Relaxed structures from a DFT study of interstitial H at the 1/2⟨111⟩ edge dislocation in W (Im-3m)

They can include metastable forms and reference structures, such as a clean host or a free molecule. Learned potentials proposed many of the starting structures, and made any amorphous part.

The defect in the dipole's cell (HW609), relaxed in PBEsol with the first 429 atoms held:
610
Lattice="39.8148 0 0 0.4843 31.2347 -2.5757 0 0 7.7272" pbc="T T T"
W 19.298 15.622 -1.289
W 0.711 15.689 -1.291
W 3.355 15.82 -1.294
W 16.659 15.759 -1.286
W 6.01 15.929 -1.294
W 14.012 15.882 -1.284
W 8.679 15.984 -1.291
W 11.351 15.967 -1.287
W 0.592 20.234 -1.29
W 3.272 20.339 -1.292
W 16.762 20.297 -1.286
W 5.967 20.417 -1.292
W 11.377 20.444 -1.288
W 14.076 20.389 -1.286
W 8.672 20.455 -1.29
W 0.388 24.712 -1.285
W 3.152 24.807 -1.289
W 16.925 24.777 -1.291
W 5.909 24.88 -1.291
W 8.663 24.918 -1.29
W 11.415 24.911 -1.289
W 14.168 24.861 -1.289
W 40.011 29.091 -1.287
W 3.028 29.21 -1.289
W 17.08 29.177 -1.29
W 5.849 29.31 -1.29
W 14.257 29.289 -1.29
W 8.653 29.368 -1.291
W 11.45 29.361 -1.29
W 5.374 9.097 -0.057
W 7.901 9.272 -0.063
W 0.574 0.068 -0.001
W 17.627 0.074 -0.002
W 3.426 0.197 -0.001
W 14.772 0.211 -0.003
W 6.273 0.311 -0.003
W 11.928 0.324 0
W 9.102 0.365 -0.002
W 26.237 4.12 -0.001
W 31.789 4.123 0.001
W 23.455 4.192 0
W 34.573 4.195 0
W 20.657 4.295 0.002
W 37.372 4.295 -0.003
W 0.37 4.408 -0.006
W 17.84 4.415 0.005
W 3.21 4.536 -0.01
W 14.991 4.553 0.006
W 6.105 4.687 -0.01
W 12.079 4.715 -0.001
W 9.093 4.819 0
W 23.569 8.638 -0.002
W 26.292 8.576 -0.002
W 29.019 8.553 -0.001
W 31.748 8.574 0.001
W 34.474 8.634 0.002
W 20.855 8.729 0.001
W 37.193 8.722 -0.002
W 18.154 8.838 0.008
W 39.901 8.827 -0.008
W 2.76 8.949 -0.023
W 15.489 8.968 0.026
W 10.375 9.293 0.041
W 29.024 13.022 -0.001
W 31.713 13.048 0.002
W 23.664 13.137 -0.005
W 26.338 13.055 -0.004
W 34.39 13.124 0.003
W 37.052 13.234 0.002
W 21.007 13.252 -0.003
W 18.364 13.384 -0.001
W 39.701 13.363 0
W 2.523 13.502 -0.004
W 15.731 13.528 0.002
W 5.157 13.643 -0.005
W 7.801 13.742 -0.004
W 13.098 13.666 0.002
W 10.452 13.753 0
W 18.472 17.949 0.001
W 39.592 17.923 -0.003
W 2.43 18.047 -0.005
W 5.097 18.148 -0.005
W 15.82 18.071 0.002
W 7.779 18.21 -0.003
W 10.468 18.217 0
W 13.151 18.166 0.002
W 2.308 22.552 -0.002
W 5.031 22.632 -0.004
W 15.933 22.578 -0.001
W 7.758 22.681 -0.003
W 10.486 22.687 -0.001
W 13.212 22.651 0
W 2.158 26.983 0
W 16.072 27.02 -0.002
W 4.952 27.076 -0.002
W 7.733 27.134 -0.003
W 10.508 27.145 -0.002
W 13.285 27.104 -0.001
W 38.972 31.217 -0.001
W 12.895 9.13 0.063
W 7.845 6.914 1.249
W 36.509 2.071 1.286
W 19.623 2.152 1.289
W 39.346 2.193 1.285
W 2.385 2.325 1.284
W 16.77 2.29 1.288
W 13.895 2.44 1.286
W 5.261 2.468 1.286
W 8.141 2.579 1.282
W 11.014 2.568 1.288
W 28.098 6.325 1.287
W 30.85 6.332 1.288
W 22.591 6.436 1.289
W 25.346 6.362 1.287
W 33.605 6.383 1.288
W 19.829 6.534 1.292
W 36.365 6.465 1.286
W 17.058 6.646 1.3
W 39.13 6.564 1.281
W 2.091 6.674 1.271
W 4.908 6.789 1.259
W 14.248 6.765 1.31
W 11.331 6.902 1.325
W 25.418 10.831 1.284
W 28.12 10.79 1.286
W 30.826 10.796 1.288
W 33.528 10.847 1.29
W 22.728 10.913 1.284
W 36.219 10.936 1.29
W 20.054 11.022 1.287
W 38.894 11.047 1.287
W 17.401 11.149 1.293
W 1.731 11.175 1.279
W 4.355 11.326 1.27
W 14.775 11.3 1.302
W 6.958 11.479 1.267
W 9.565 11.543 1.288
W 12.173 11.461 1.306
W 22.818 15.442 1.283
W 36.124 15.464 1.291
W 20.178 15.576 1.285
W 38.766 15.598 1.287
W 1.592 15.734 1.284
W 17.539 15.714 1.289
W 14.896 15.844 1.292
W 4.239 15.86 1.281
W 12.24 15.945 1.29
W 6.899 15.955 1.283
W 9.57 15.986 1.287
W 1.483 20.271 1.284
W 17.653 20.261 1.288
W 4.169 20.369 1.283
W 6.868 20.435 1.285
W 12.278 20.431 1.289
W 14.973 20.361 1.29
W 9.574 20.457 1.287
W 1.309 24.746 1.289
W 17.845 24.745 1.283
W 4.072 24.835 1.286
W 15.086 24.836 1.286
W 6.828 24.898 1.285
W 9.58 24.921 1.286
W 12.332 24.899 1.287
W 1.141 29.131 1.288
W 18.025 29.135 1.285
W 3.97 29.246 1.286
W 6.786 29.336 1.285
W 12.383 29.343 1.285
W 15.196 29.255 1.286
W 9.586 29.374 1.285
W 3.644 8.994 2.544
W 6.228 9.16 2.504
W 8.746 9.3 2.54
W 18.579 0.028 2.575
W 1.525 0.112 2.575
W 4.377 0.238 2.574
W 15.724 0.166 2.573
W 7.218 0.338 2.571
W 12.874 0.291 2.574
W 10.042 0.362 2.574
W 32.716 4.143 2.576
W 24.384 4.164 2.575
W 35.505 4.226 2.575
W 21.591 4.258 2.577
W 38.308 4.331 2.572
W 1.313 4.449 2.568
W 18.781 4.373 2.579
W 15.946 4.505 2.583
W 4.167 4.583 2.566
W 7.089 4.737 2.574
W 13.058 4.661 2.581
W 10.076 4.81 2.566
W 24.476 8.614 2.573
W 27.2 8.563 2.574
W 29.928 8.555 2.576
W 32.656 8.59 2.577
W 21.758 8.696 2.575
W 35.381 8.661 2.577
W 19.052 8.8 2.581
W 38.098 8.755 2.572
W 0.982 8.865 2.564
W 16.375 8.921 2.593
W 13.754 9.07 2.625
W 11.222 9.255 2.642
W 27.232 13.038 2.573
W 29.921 13.024 2.576
W 24.554 13.105 2.571
W 32.607 13.068 2.578
W 21.891 13.211 2.572
W 35.28 13.158 2.579
W 19.244 13.339 2.574
W 37.936 13.276 2.577
W 0.766 13.408 2.574
W 16.608 13.479 2.577
W 3.401 13.55 2.571
W 13.976 13.623 2.578
W 6.037 13.683 2.571
W 11.336 13.732 2.577
W 8.685 13.758 2.573
W 37.831 17.834 2.575
W 19.353 17.905 2.576
W 0.66 17.966 2.572
W 16.705 18.033 2.577
W 3.317 18.084 2.57
W 14.043 18.138 2.578
W 5.99 18.174 2.571
W 8.675 18.219 2.573
W 11.364 18.205 2.576
W 0.498 22.487 2.577
W 16.838 22.548 2.574
W 3.215 22.581 2.572
W 14.12 22.63 2.576
W 5.939 22.653 2.572
W 8.667 22.688 2.573
W 11.395 22.68 2.575
W 40.102 26.911 2.577
W 3.09 27.016 2.574
W 17.005 26.986 2.572
W 5.88 27.1 2.573
W 8.658 27.144 2.573
W 11.433 27.137 2.574
W 14.212 27.08 2.574
W 20.015 31.216 2.575
W 3.022 6.712 3.841
W 5.87 6.835 3.829
W 5.223 11.382 3.842
W 7.826 11.514 3.846
W 20.57 2.109 3.864
W 37.454 2.111 3.861
W 0.48 2.236 3.86
W 17.724 2.243 3.864
W 3.342 2.372 3.86
W 14.856 2.39 3.862
W 6.223 2.512 3.862
W 11.973 2.532 3.86
W 9.099 2.584 3.859
W 26.263 6.345 3.862
W 29.015 6.322 3.863
W 31.768 6.345 3.864
W 23.51 6.408 3.863
W 34.524 6.407 3.863
W 20.75 6.499 3.866
W 37.286 6.497 3.86
W 0.238 6.599 3.854
W 17.984 6.607 3.872
W 15.193 6.724 3.884
W 8.96 6.919 3.85
W 12.319 6.864 3.899
W 26.318 10.813 3.861
W 29.022 10.786 3.862
W 31.728 10.808 3.864
W 23.624 10.882 3.859
W 34.427 10.874 3.866
W 20.943 10.983 3.861
W 37.113 10.971 3.865
W 18.283 11.105 3.866
W 39.78 11.088 3.86
W 2.609 11.222 3.852
W 15.648 11.246 3.874
W 13.041 11.413 3.883
W 10.437 11.53 3.874
W 21.058 15.53 3.86
W 37.005 15.508 3.865
W 39.646 15.643 3.862
W 18.419 15.668 3.863
W 2.473 15.778 3.858
W 15.778 15.802 3.867
W 5.124 15.897 3.857
W 13.127 15.916 3.867
W 7.788 15.974 3.86
W 10.46 15.981 3.864
W 18.542 20.222 3.863
W 39.518 20.195 3.863
W 2.377 20.306 3.859
W 15.868 20.331 3.865
W 5.068 20.395 3.859
W 7.77 20.447 3.861
W 13.178 20.412 3.865
W 10.476 20.453 3.863
W 2.231 24.778 3.863
W 16.005 24.808 3.861
W 4.99 24.859 3.861
W 7.746 24.911 3.861
W 10.498 24.919 3.862
W 13.25 24.882 3.862
W 39.063 29.049 3.864
W 18.971 29.092 3.86
W 2.086 29.171 3.863
W 16.137 29.217 3.861
W 4.91 29.28 3.861
W 13.319 29.319 3.861
W 7.72 29.356 3.861
W 10.518 29.371 3.861
W 16.676 0.12 5.149
W 5.325 0.277 5.149
W 13.822 0.253 5.149
W 8.161 0.356 5.148
W 36.438 4.259 5.149
W 39.246 4.369 5.146
W 2.259 4.491 5.142
W 5.133 4.634 5.141
W 11.078 4.768 5.137
W 25.384 8.593 5.149
W 39.001 8.79 5.146
W 1.873 8.905 5.135
W 4.513 9.043 5.108
W 7.064 9.223 5.073
W 28.128 13.027 5.149
W 25.445 13.078 5.147
W 22.777 13.173 5.147
W 20.125 13.295 5.148
W 1.645 13.455 5.149
W 4.278 13.598 5.146
W 6.918 13.717 5.147
W 38.711 17.879 5.149
W 1.544 18.008 5.147
W 4.206 18.118 5.146
W 6.884 18.195 5.147
W 17.742 22.515 5.148
W 4.122 22.608 5.147
W 6.848 22.669 5.148
W 17.939 26.949 5.147
W 6.806 27.119 5.148
W 9.583 27.148 5.149
W 15.141 27.052 5.149
W 39.438 0.025 5.15
W 2.475 0.155 5.151
W 10.984 0.347 5.151
W 25.311 4.14 5.151
W 30.863 4.108 5.152
W 22.524 4.224 5.152
W 33.644 4.167 5.151
W 19.72 4.334 5.154
W 16.896 4.459 5.158
W 14.028 4.606 5.156
W 8.095 4.783 5.159
W 28.11 8.556 5.15
W 30.838 8.562 5.152
W 33.565 8.611 5.153
W 22.663 8.666 5.15
W 36.287 8.69 5.151
W 19.952 8.763 5.154
W 17.263 8.878 5.163
W 14.616 9.017 5.187
W 12.057 9.2 5.225
W 9.556 9.3 5.156
W 30.817 13.033 5.152
W 33.499 13.094 5.154
W 36.167 13.195 5.154
W 38.819 13.319 5.152
W 17.486 13.431 5.151
W 14.854 13.577 5.154
W 12.218 13.703 5.154
W 9.568 13.762 5.15
W 20.233 17.86 5.15
W 17.589 17.992 5.153
W 14.932 18.106 5.154
W 9.572 18.221 5.15
W 12.259 18.189 5.153
W 1.403 22.52 5.151
W 15.027 22.606 5.151
W 9.577 22.69 5.15
W 12.304 22.668 5.151
W 1.223 26.947 5.152
W 4.022 27.047 5.15
W 12.358 27.123 5.15
W 38.021 31.173 5.15
W 35.567 2.032 6.438
W 21.515 2.067 6.44
W 18.675 2.197 6.44
W 38.399 2.151 6.436
W 1.431 2.28 6.436
W 15.814 2.339 6.439
W 4.301 2.42 6.437
W 12.933 2.49 6.436
W 7.182 2.55 6.436
W 10.057 2.582 6.439
W 27.181 6.332 6.438
W 29.933 6.325 6.439
W 24.428 6.383 6.439
W 32.686 6.362 6.44
W 35.444 6.435 6.438
W 21.671 6.467 6.441
W 38.208 6.53 6.435
W 1.163 6.636 6.426
W 18.907 6.569 6.446
W 3.961 6.749 6.413
W 6.849 6.882 6.393
W 27.219 10.799 6.437
W 29.924 10.788 6.439
W 32.629 10.825 6.441
W 21.835 10.947 6.436
W 24.52 10.855 6.435
W 35.324 10.903 6.442
W 38.005 11.008 6.439
W 0.849 11.131 6.433
W 19.167 11.063 6.44
W 16.523 11.196 6.447
W 3.483 11.273 6.424
W 6.089 11.435 6.417
W 8.694 11.537 6.429
W 35.241 15.422 6.443
W 21.938 15.485 6.435
W 37.886 15.553 6.44
W 16.128 6.685 6.456
W 13.293 6.811 6.466
W 10.273 6.922 6.451
W 13.906 11.357 6.457
W 11.304 11.501 6.455
W 27.294 19.743 -1.304
W 29.905 19.699 -1.277
W 32.51 19.805 -1.269
W 24.69 19.888 -1.305
W 22.073 20.048 -1.295
W 35.116 19.968 -1.277
W 37.749 20.11 -1.285
W 19.429 20.181 -1.289
W 25.279 24.433 -1.31
W 34.643 24.493 -1.268
W 22.46 24.559 -1.304
W 37.437 24.606 -1.278
W 19.686 24.674 -1.295
W 28.537 28.657 -1.291
W 31.41 28.687 -1.291
W 25.658 28.759 -1.284
W 34.296 28.824 -1.289
W 22.777 28.909 -1.288
W 19.918 29.048 -1.29
W 37.165 28.963 -1.287
W 28.216 24.295 -1.246
W 31.785 24.35 -1.236
W 26.54 22.042 -0.062
W 29.012 4.095 -0.001
W 26.378 17.539 -0.002
W 29.028 17.48 -0.001
W 31.68 17.523 0.004
W 34.319 17.643 0.003
W 23.742 17.667 -0.004
W 21.111 17.813 -0.001
W 36.952 17.786 0
W 29.044 21.939 -0.005
W 23.978 22.227 -0.031
W 34.088 22.197 0.036
W 36.727 22.336 0.013
W 21.332 22.366 -0.011
W 18.643 22.48 -0.004
W 39.412 22.451 0.003
W 30.499 26.448 -0.016
W 27.5 26.482 0.021
W 24.555 26.644 -0.004
W 33.47 26.612 0.008
W 21.695 26.787 -0.007
W 36.34 26.752 0.006
W 18.874 26.911 -0.004
W 39.166 26.873 0.002
W 27.611 30.896 -0.002
W 30.434 30.884 0
W 24.772 30.993 0.001
W 33.269 30.965 -0.001
W 21.918 31.125 0.001
W 36.12 31.088 -0.002
W 31.537 22.016 0.071
W 25.276 1.925 1.288
W 28.078 1.871 1.288
W 30.874 1.886 1.287
W 22.458 2.028 1.288
W 33.684 1.962 1.288
W 25.469 15.327 1.282
W 28.136 15.261 1.286
W 30.808 15.268 1.289
W 33.473 15.345 1.293
W 28.16 19.711 1.278
W 30.772 19.726 1.303
W 25.555 19.829 1.27
W 33.376 19.858 1.306
W 22.948 19.998 1.278
W 35.99 20.019 1.296
W 20.313 20.138 1.285
W 38.632 20.153 1.289
W 29.638 24.32 1.294
W 26.248 24.379 1.251
W 32.745 24.404 1.313
W 23.393 24.52 1.269
W 35.581 24.53 1.305
W 20.608 24.637 1.279
W 38.36 24.643 1.295
W 26.62 28.714 1.292
W 29.495 28.655 1.288
W 32.372 28.73 1.282
W 23.735 28.859 1.289
W 35.255 28.873 1.288
W 20.869 29.003 1.286
W 38.116 29.007 1.289
W 27.375 21.985 2.518
W 24.842 22.174 2.533
W 27.163 4.106 2.575
W 29.937 4.098 2.576
W 27.261 17.509 2.573
W 29.913 17.483 2.577
W 24.62 17.62 2.573
W 32.561 17.558 2.578
W 35.197 17.691 2.579
W 21.989 17.765 2.574
W 29.853 21.944 2.609
W 32.374 22.073 2.635
W 34.958 22.246 2.602
W 22.219 22.323 2.56
W 19.543 22.443 2.57
W 37.617 22.376 2.584
W 28.518 26.434 2.572
W 31.518 26.508 2.567
W 25.525 26.59 2.568
W 22.644 26.742 2.569
W 34.435 26.662 2.581
W 37.286 26.794 2.581
W 19.812 26.872 2.571
W 28.553 30.879 2.575
W 31.377 30.902 2.577
W 25.72 30.954 2.576
W 34.218 31.004 2.574
W 22.87 31.08 2.577
W 37.071 31.131 2.574
W 26.423 19.78 3.845
W 27.188 24.325 3.813
W 24.336 24.481 3.843
W 26.212 1.901 3.864
W 29.01 1.868 3.864
W 31.809 1.906 3.863
W 23.399 1.99 3.864
W 34.624 1.996 3.863
W 26.356 15.298 3.859
W 29.027 15.256 3.863
W 31.698 15.287 3.867
W 23.7 15.4 3.858
W 34.358 15.381 3.868
W 29.032 19.695 3.861
W 31.64 19.763 3.883
W 23.821 19.946 3.851
W 34.244 19.914 3.878
W 21.194 20.094 3.859
W 36.868 20.066 3.869
W 30.869 24.303 3.868
W 33.707 24.451 3.884
W 21.532 24.599 3.851
W 36.512 24.569 3.878
W 18.765 24.71 3.858
W 39.282 24.678 3.868
W 27.579 28.672 3.863
W 30.453 28.659 3.865
W 24.697 28.807 3.865
W 33.335 28.775 3.862
W 36.211 28.919 3.864
W 21.822 28.957 3.863
H 29.003 24.577 4.748
W 25.499 17.577 5.149
W 22.865 17.716 5.148
W 28.22 21.93 5.115
W 25.701 22.114 5.1
W 23.105 22.277 5.128
W 20.44 22.405 5.143
W 23.595 26.695 5.145
W 20.752 26.831 5.145
W 26.667 30.919 5.15
W 35.168 31.045 5.149
W 28.088 4.098 5.151
W 28.144 17.488 5.15
W 30.797 17.498 5.154
W 33.44 17.598 5.154
W 36.074 17.738 5.153
W 30.7 21.963 5.21
W 33.226 22.143 5.2
W 35.84 22.293 5.169
W 38.513 22.414 5.157
W 29.51 26.414 5.154
W 26.494 26.537 5.156
W 32.501 26.558 5.159
W 35.39 26.708 5.159
W 38.227 26.835 5.155
W 29.493 30.875 5.151
W 32.321 30.929 5.152
W 23.821 31.035 5.153
W 20.967 31.171 5.152
W 27.146 1.882 6.44
W 29.942 1.874 6.439
W 32.746 1.932 6.439
W 24.338 1.956 6.44
W 27.245 15.276 6.436
W 29.917 15.258 6.44
W 32.586 15.313 6.443
W 24.584 15.361 6.434
